Relaxed crystal structures

MnCr2S4 (Fd-3m), relaxed in r2SCAN+rVV10:
{"group": "Fd-3m", "origin": 2, "cell": {"a": 10.066}, "sites": [["Mn", "8a", 0.125, 0.125, 0.125], ["Cr", "16d", 0.5, 0.5, 0.5], ["S", "32e", 0.261, 0.261, 0.261]]}

Li2MnS3 (C2/m), relaxed in r2SCAN+rVV10:
{"group": "C2/m", "cell": {"a": 6.063, "b": 10.49, "c": 6.234, "beta": 109.06}, "sites": [["Mn", "4g", 0, 0.1673, 0], ["Li", "2b", 0, 0.5, 0], ["Li", "2c", 0, 0, 0.5], ["Li", "4h", 0, 0.6616, 0.5], ["S", "4i", 0.2145, 0, 0.2278], ["S", "8j", 0.2562, 0.3187, 0.2246]]}

Mn5Fe2S8 (P-4), relaxed in r2SCAN+rVV10:
{"group": "P-4", "cell": {"a": 5.379, "c": 10.753}, "sites": [["Mn", "1b", 0, 0, 0.5], ["Mn", "1c", 0.5, 0.5, 0], ["Mn", "1d", 0.5, 0.5, 0.5], ["Mn", "2g", 0, 0.5, 0.7628], ["Fe", "2g", 0, 0.5, 0.2382], ["S", "4h", 0.2345, 0.256, 0.1221], ["S", "4h", 0.2421, 0.7463, 0.3681]]}

Mn5Fe2S8 (I-4m2), relaxed in r2SCAN+rVV10:
{"group": "I-4m2", "cell": {"a": 7.667, "c": 10.571}, "sites": [["Mn", "2b", 0, 0, 0.5], ["Mn", "8h", 0.2597, 0.7597, 0.25], ["Fe", "4f", 0, 0.5, -0.0068], ["S", "8i", 0.2514, 0, 0.1138], ["S", "8i", 0.2578, 0, 0.6259]]}

Mn5Fe2S8 (C2), relaxed in r2SCAN+rVV10:
{"group": "C2", "cell": {"a": 7.612, "b": 10.748, "c": 7.595, "beta": 89.99}, "sites": [["Mn", "2a", 0, 0.51, 0], ["Mn", "2b", 0, 0.9914, 0.5], ["Mn", "2b", 0, 0.5023, 0.5], ["Mn", "4c", 0.2569, 0.25, 0.2374], ["Fe", "4c", 0.2579, 0.2507, 0.7569], ["S", "4c", 0.2401, 0.124, 0.9865], ["S", "4c", 0.0097, 0.8741, 0.2422], ["S", "4c", 0.2441, 0.1306, 0.5036], ["S", "4c", 0.9938, 0.372, 0.2452]]}

Mn4Fe3S8 (I-4m2), relaxed in r2SCAN+rVV10:
{"group": "I-4m2", "cell": {"a": 7.624, "c": 10.506}, "sites": [["Fe", "2b", 0, 0, 0.5], ["Mn", "8h", 0.2587, 0.7587, 0.25], ["Fe", "4f", 0, 0.5, -0.0085], ["S", "8i", 0.2484, 0, 0.1136], ["S", "8i", 0.2523, 0, 0.6222]]}

Mn5Fe2S8 (Amm2), relaxed in r2SCAN+rVV10:
{"group": "Amm2", "cell": {"a": 7.693, "b": 7.706, "c": 10.556}, "sites": [["Mn", "2b", 0.5, 0, 0.5], ["Mn", "8f", 0.2427, 0.2585, 0.2499], ["Fe", "2a", 0, 0, 0.5083], ["Fe", "2b", 0.5, 0, 0.991], ["S", "4d", 0, 0.2548, 0.1171], ["S", "4c", 0.2538, 0, 0.8831], ["S", "4e", 0.5, 0.2391, 0.1237], ["S", "4c", 0.239, 0, 0.3749]]}

Mn5Fe2S8 (P-42m), relaxed in r2SCAN+rVV10:
{"group": "P-42m", "cell": {"a": 5.478, "c": 10.482}, "sites": [["Mn", "1b", 0.5, 0.5, 0.5], ["Mn", "4m", 0, 0.5, 0.2366], ["Fe", "1d", 0.5, 0.5, 0], ["Fe", "1c", 0, 0, 0.5], ["S", "4n", 0.2556, 0.2556, 0.1155], ["S", "4n", 0.2394, 0.2394, 0.6235]]}

Mn5Fe2S8 (Pm), relaxed in r2SCAN+rVV10:
{"group": "Pm", "cell": {"a": 6.563, "b": 7.671, "c": 6.265, "beta": 89.59}, "sites": [["Mn", "1b", 0.833, 0.5, 0.997], ["Mn", "2c", 0.3217, 0.2383, 0.0109], ["Mn", "2c", 0.6645, 0.2414, 0.4894], ["Fe", "1a", 0.8396, 0, 0.0062], ["Fe", "1b", 0.1813, 0.5, 0.4941], ["S", "1a", 0.8435, 0, 0.3599], ["S", "1a", 0.1504, 0, 0.8647], ["S", "2c", 0.6686, 0.2395, 0.8773], ["S", "2c", 0.3252, 0.2535, 0.3833], ["S", "1b", 0.175, 0.5, 0.8591], ["S", "1b", 0.8501, 0.5, 0.38]]}

Mn5Fe2S8 (Amm2), relaxed in r2SCAN:
{"group": "Amm2", "cell": {"a": 7.752, "b": 7.764, "c": 10.619}, "sites": [["Mn", "2b", 0.5, 0, 0.5], ["Mn", "8f", 0.2438, 0.2576, 0.2498], ["Fe", "2a", 0, 0, 0.5079], ["Fe", "2b", 0.5, 0, 0.991], ["S", "4d", 0, 0.2587, 0.1193], ["S", "4c", 0.2578, 0, 0.8808], ["S", "4e", 0.5, 0.2389, 0.1229], ["S", "4c", 0.2391, 0, 0.3754]]}
